Relaxed surfaces of MgHfS3O12 (R3c)

Miller indices refer to the conventional cell with roughly a = 8.8 Å, c = 22.5 Å. A slab's termination, or an adsorbate's site, needn't be the most stable one. Unless it was free, the lattice is the bulk crystal's, which may come from another functional.

A (01-12) slab (4 Hf, 4 Mg, 48 O and 12 S atoms), relaxed in r2SCAN with the first 28 atoms held:
68
Lattice="8.7168 0 0 0 9.0209 0 0 0 27.2766" pbc="T T F"
O 1.659 3.103 11.32
O 2.699 7.614 11.32
O 3.335 1.427 11.363
O 1.023 5.938 11.363
Hf 0 4.227 11.826
Hf 4.358 8.737 11.826
O 6.029 0.801 12.295
S 7.52 0.987 12.296
O 7.708 2.474 12.255
O 7.046 5.312 12.295
S 5.555 5.497 12.296
O 5.367 6.985 12.255
O 8.069 0.443 13.512
O 5.006 4.953 13.512
O 0.648 4.323 13.765
O 3.711 8.834 13.765
O 2.716 3.992 14.942
O 1.643 8.502 14.942
O 1.036 2.284 14.986
S 1.305 3.703 14.965
O 3.322 6.794 14.986
S 3.053 8.213 14.965
Mg 0 0.577 15.437
Mg 4.358 5.088 15.437
O 7.05 1.674 15.892
O 5.354 3.366 15.873
O 6.025 6.185 15.892
O 7.722 7.876 15.873
O 8.132 4.055 7.597
O 4.943 8.566 7.597
S 7.453 3.417 8.669
O 6.006 3.651 8.732
S 5.622 7.927 8.669
O 7.069 8.161 8.732
O 7.7 1.973 8.786
O 5.376 6.484 8.786
Mg 8.592 0.282 9.245
Mg 4.483 4.792 9.245
O 1.65 1.35 9.637
O 3.34 3.074 9.587
O 2.708 5.861 9.637
O 1.018 7.584 9.587
O 8.018 4.023 10.014
O 5.058 8.534 10.014
S 2.492 2.24 10.401
S 1.866 6.751 10.401
O 8.118 0.335 11.168
O 4.957 4.845 11.168
O 0.66 4.435 16.147
O 3.699 8.945 16.147
S 6.229 2.557 16.683
S 6.847 7.068 16.683
O 0.671 0.774 17.448
O 3.688 5.284 17.448
O 7.09 3.425 17.585
O 5.985 7.935 17.585
O 5.413 1.738 17.674
O 7.662 6.249 17.674
Hf 4.284 0.041 17.949
Hf 0.074 4.552 17.949
O 2.738 1.191 18.62
O 1.016 2.876 18.601
O 1.62 5.701 18.62
O 3.342 7.386 18.601
S 1.212 1.351 18.664
S 3.147 5.861 18.664
O 0.695 0.852 19.891
O 3.663 5.363 19.891

A (11-20) slab (6 Hf, 6 Mg, 72 O and 18 S atoms), relaxed in r2SCAN with the first 44 atoms held:
102
Lattice="9.0209 0 0 0.598 12.53 0 0 0 29.1478" pbc="T T F"
O 5.587 0.441 11.882
O 7.315 2.134 11.875
O 3.693 5.756 11.858
O 0.801 9.374 11.886
S 1.949 1.235 12.072
S 6.459 1.235 12.717
O 1.076 0.441 12.907
O 2.804 2.134 12.915
O 8.203 5.756 12.931
O 5.312 9.374 12.903
S 3.404 5.779 13.269
S 0.987 9.376 13.377
O 1.985 5.8 13.538
O 7.278 0.422 13.579
O 5.639 2.177 13.551
O 2.474 9.334 13.565
O 4.024 4.579 13.926
O 4.078 6.949 13.923
O 9.395 8.196 13.943
O 9.464 10.591 13.926
Hf 3.928 2.64 14.574
Mg 9.299 6.251 14.574
Hf 4.227 8.905 14.574
Mg 9.598 12.516 14.574
O 3.779 0.684 15.225
O 9.096 1.931 15.205
O 9.165 4.326 15.222
O 4.323 10.844 15.222
O 2.175 3.069 15.582
O 7.577 6.687 15.569
O 5.938 8.442 15.597
O 2.284 12.065 15.61
S 0.688 3.111 15.771
S 3.703 12.044 15.879
O 5.013 3.109 16.245
O 1.375 6.707 16.241
O 3.103 8.399 16.233
O 8.502 12.021 16.217
S 6.758 7.5 16.431
S 2.248 7.5 17.076
O 0.502 3.109 17.261
O 5.886 6.707 17.266
O 7.614 8.399 17.273
O 3.992 12.021 17.289
O 1.934 7.174 7.028
O 5.065 2.898 7.451
O 8.52 12.138 7.472
S 1.917 6.854 8.413
O 1.174 5.699 8.847
S 8.194 12.057 8.845
S 5.201 3.066 8.852
O 3.248 6.938 9.054
O 1.137 8.132 9.119
O 6.75 2.96 9.2
O 6.773 12.121 9.177
O 4.816 4.377 9.373
O 8.735 10.766 9.461
O 8.322 0.629 9.639
O 4.579 2.006 9.671
Mg 4.628 6.174 10.2
Hf 8.834 8.896 10.249
Mg 4.562 0.082 10.266
Hf 8.33 2.588 10.255
O 4.872 8.17 10.848
O 4.914 10.591 10.849
O 8.472 4.547 10.88
O 8.445 6.958 10.856
O 6.953 9.331 11.135
O 2.778 0.411 11.217
O 1.13 2.162 11.218
O 6.421 5.755 11.277
S 5.478 9.366 11.386
S 7.85 5.76 11.524
S 8.149 12.025 17.624
S 5.179 3.101 17.762
O 3.077 6.676 17.931
O 1.429 8.427 17.93
O 6.72 12.02 17.87
O 6.654 3.066 18.013
O 8.146 0.693 18.292
O 4.573 1.905 18.3
O 4.615 4.326 18.298
O 8.771 10.812 18.268
Hf 8.535 2.631 18.898
Mg 4.861 6.347 18.882
Hf 8.629 8.853 18.893
Mg 4.927 12.439 18.948
O 8.621 6.894 19.509
O 4.878 8.271 19.477
O 8.436 4.501 19.687
O 5.115 10.642 19.774
O 7.049 9.225 19.947
O 0.838 1.867 20.029
O 6.474 5.856 19.971
O 2.949 0.673 20.094
S 7.895 5.792 20.302
S 5.5 9.331 20.296
O 1.473 11.964 20.301
S 1.618 0.589 20.734
O 8.221 5.873 21.676
O 5.364 9.163 21.697
O 1.635 0.909 22.12

A (10-10) slab (10 Hf, 10 Mg, 120 O and 30 S atoms), relaxed in r2SCAN with the first 60 atoms held:
170
Lattice="8.7168 0 0 0 22.4598 0 0 0 27.4491" pbc="T T F"
O 2.699 11.004 11.417
O 6.017 22.234 11.417
S 7.412 6.049 11.591
S 1.305 17.279 11.591
O 0.648 2.533 12.203
O 8.066 7.261 12.186
O 8.069 13.763 12.203
O 0.651 18.491 12.186
O 7.681 4.883 12.4
O 1.023 9.638 12.388
O 1.036 16.113 12.4
O 7.694 20.867 12.388
O 3.363 6.276 12.533
O 5.367 11.004 12.544
O 5.354 17.506 12.533
O 3.35 22.234 12.544
O 5.006 2.151 12.765
O 4.989 8.626 12.771
O 3.711 13.381 12.765
O 3.728 19.856 12.771
S 5.555 9.793 13.408
S 3.162 21.022 13.408
O 1.667 4.883 13.492
O 7.046 9.638 13.51
O 7.05 16.113 13.492
O 1.671 20.867 13.51
Mg 0 3.718 13.726
S 2.502 6.049 13.664
Hf 0 8.476 13.726
Mg 0 14.948 13.726
S 6.215 17.279 13.664
Hf 0 19.706 13.726
O 7.074 2.533 13.927
O 1.659 7.261 13.933
O 1.643 13.763 13.927
O 7.058 18.491 13.933
S 5.663 2.306 14.107
S 3.053 13.536 14.107
O 5.009 3.518 14.703
O 5.006 10.019 14.72
O 3.708 14.748 14.703
O 3.711 21.249 14.72
O 5.394 1.14 14.916
O 3.335 5.894 14.904
O 3.322 12.369 14.916
O 5.381 17.124 14.904
O 0.995 2.533 15.049
O 7.722 13.763 15.049
O 7.708 7.261 15.06
O 1.008 18.491 15.06
O 8.086 4.883 15.287
O 0.648 9.638 15.282
O 0.631 16.113 15.287
O 8.069 20.867 15.282
S 7.52 6.049 15.924
S 1.197 17.279 15.924
O 2.692 1.14 16.009
O 6.029 5.894 16.026
O 6.025 12.369 16.009
O 2.688 17.124 16.026
O 3.649 6.16 7.141
O 5.068 17.39 7.141
O 5.538 2.011 7.382
O 3.179 13.241 7.382
O 4.715 9.65 7.795
O 4.002 20.88 7.795
O 1.508 5.437 8.128
O 2.073 7.81 8.1
O 7.208 16.667 8.128
O 6.643 19.04 8.1
S 2.792 6.577 8.199
S 5.925 17.807 8.199
O 7.537 1.142 8.487
S 6.423 2.106 8.479
O 7.133 3.49 8.48
O 1.18 12.372 8.487
S 2.293 13.336 8.479
O 1.584 14.719 8.48
O 6.956 10.116 8.599
O 1.761 21.346 8.599
Hf 0.046 4.593 8.938
S 5.542 9.811 8.936
Hf 8.671 15.823 8.938
S 3.175 21.041 8.936
Mg 8.572 11.037 9.041
Mg 0.145 22.267 9.041
O 3.35 6.32 9.549
O 5.367 17.55 9.549
O 5.054 11.082 9.72
O 3.663 22.312 9.72
O 5.707 2.046 9.813
O 3.009 13.276 9.813
O 0.957 3.189 9.923
O 5.506 8.714 9.913
O 7.76 14.418 9.923
O 3.211 19.944 9.913
O 1.053 9.918 10.022
O 7.664 21.147 10.022
O 8.146 5.898 10.261
O 0.571 17.128 10.261
O 0.928 0.864 10.511
O 7.789 12.094 10.511
S 1.315 2.168 10.995
Mg 4.332 7.415 11.024
S 7.402 13.398 10.995
Mg 4.384 18.645 11.024
Hf 4.423 0.979 11.141
O 2.783 2.282 11.106
O 2.746 8.614 11.078
Hf 4.294 12.209 11.141
O 5.934 13.512 11.106
O 5.971 19.844 11.078
S 1.899 9.758 11.182
S 6.818 20.988 11.182
O 6.02 6.253 11.316
O 2.696 17.483 11.316
Mg 4.377 0.031 16.147
Mg 4.34 11.261 16.147
S 1.859 2.31 16.181
O 2.884 9.794 16.225
S 6.858 13.54 16.181
O 5.833 21.024 16.225
Hf 4.346 4.739 16.337
Hf 4.371 15.969 16.337
O 2.659 3.511 16.483
S 1.479 9.76 16.514
O 6.058 14.741 16.483
S 7.238 20.99 16.514
O 1.088 11.12 17.053
O 7.629 22.35 17.053
O 8.073 6.309 17.244
O 0.644 17.539 17.244
O 0.997 2.112 17.421
O 1.082 8.733 17.433
O 7.719 13.342 17.421
O 7.635 19.963 17.433
O 5.407 3.317 17.453
O 3.309 14.547 17.453
O 4.96 0.966 17.803
O 3.725 5.767 17.821
O 3.757 12.196 17.803
O 4.991 16.997 17.821
O 7.332 10.636 18.435
O 1.385 21.866 18.435
Hf 8.543 0.874 18.486
S 5.4 2.199 18.465
Hf 0.174 12.104 18.486
S 3.317 13.429 18.465
Mg 0.351 7.367 18.623
Mg 8.366 18.597 18.623
O 6.914 1.991 18.753
O 3.557 7.949 18.848
O 1.803 13.22 18.753
O 5.16 19.179 18.848
S 3.29 6.568 19.143
S 5.427 17.798 19.143
O 1.812 6.294 19.178
O 6.905 17.524 19.178
O 4.716 2.526 19.657
O 8.102 8.686 19.701
O 4.001 13.756 19.657
O 0.615 19.916 19.701
S 7.599 10.056 19.832
S 1.118 21.286 19.832
O 3.975 5.946 20.224
O 0.097 10.987 20.18
O 4.742 17.175 20.224
O 8.62 22.217 20.18
O 6.528 10.221 20.736
O 2.188 21.451 20.736

A (02-21) slab (6 Hf, 6 Mg, 72 O and 18 S atoms), relaxed in r2SCAN with the first 43 atoms held:
102
Lattice="8.7168 0 0 -4.3584 15.1832 0 0 0 27.537" pbc="T T F"
O 6.017 7.543 11.36
O 0.651 3.724 11.498
O 5.354 2.696 11.676
O -1.023 6.035 12.091
O 3.728 4.974 12.301
O 7.05 1.163 12.392
O -2.716 13.956 12.431
Mg 4.358 15.158 12.43
O 3.35 7.357 12.471
O 0.648 10.133 12.592
S -1.305 13.703 12.571
S 6.215 2.284 12.755
S 3.162 6.018 13.122
O 5.006 9.664 13.083
O 7.058 3.435 13.221
Hf 0 4.667 13.218
O 1.671 5.849 13.197
O -1.036 12.418 13.176
O -0.651 14.799 13.359
O 3.363 13.77 13.538
O 5.381 1.926 13.952
O 0.631 0.865 14.162
O 1.008 3.248 14.332
O -1.643 9.848 14.292
Mg 0 11.05 14.291
O 1.667 12.237 14.253
S 5.663 9.594 14.433
O 3.711 6.025 14.454
S 2.502 13.359 14.616
O -0.648 5.555 14.945
S 1.197 1.91 14.984
O 5.394 8.31 15.037
Hf 4.358 0.559 15.079
O 2.688 1.74 15.058
O 1.659 14.509 15.082
O 5.009 10.69 15.22
O 0.995 9.662 15.399
O 3.335 13.001 15.813
O -0.631 11.94 16.023
O 2.692 8.129 16.114
O 6.001 5.739 16.153
Mg 4.358 6.941 16.152
O -1.008 14.323 16.193
O 4.019 6.761 7.556
O 5.575 10.311 7.717
O 3.809 14.209 8.333
O 1.78 7.097 8.435
S 3.192 6.735 8.708
O -1.155 9.316 8.729
S -2.265 10.279 8.823
O -1.572 11.643 9.022
Mg 0.161 7.901 9.07
O 1.518 13.623 9.099
O 6.689 0.752 9.312
O 0.595 2.594 9.365
S 2.937 14.646 9.372
O 3.249 5.513 9.509
O 3.682 7.885 9.677
Hf 0.038 12.69 9.706
O -1.104 6.64 9.778
O 5.709 10.034 10.133
O 0.929 11.101 10.429
S 1.245 2.572 10.63
O 2.697 2.835 10.56
Mg 4.183 4.066 10.634
O 5.916 5.217 10.65
O 0.934 8.714 10.688
O 3.347 14.212 10.721
S 6.792 6.317 10.929
Hf 4.43 8.776 11.234
O -0.632 13.76 11.211
S 1.308 9.95 11.337
O 1.06 1.34 11.411
O 2.78 10.051 11.462
O 0.657 1.96 16.341
S -1.296 5.605 16.258
S 1.883 9.283 16.469
O 5.14 1.283 16.742
Hf 4.444 11.644 16.818
O -0.769 6.901 16.866
O 2.729 10.428 16.91
O -2.693 12.795 16.929
S -1.138 13.002 16.887
O -0.875 4.502 17.069
O 1.072 8.947 17.711
Mg -0.255 2.818 17.876
O 4.921 7.826 17.881
O 2.17 14.835 17.914
S 5.837 0.902 18.116
O 5.286 10.22 18.056
O -0.65 12.998 18.215
O 6.83 2.017 18.295
Hf -0.153 7.595 18.58
O 1.497 6.276 18.731
S 5.38 8.885 18.779
O -1.815 8.675 18.933
O 4.822 0.958 19.118
O 0.706 3.989 19.185
S 0.885 5.313 19.775
O -0.502 6.037 19.86
O 4.752 8.941 20.045
O 1.568 5.337 21.011
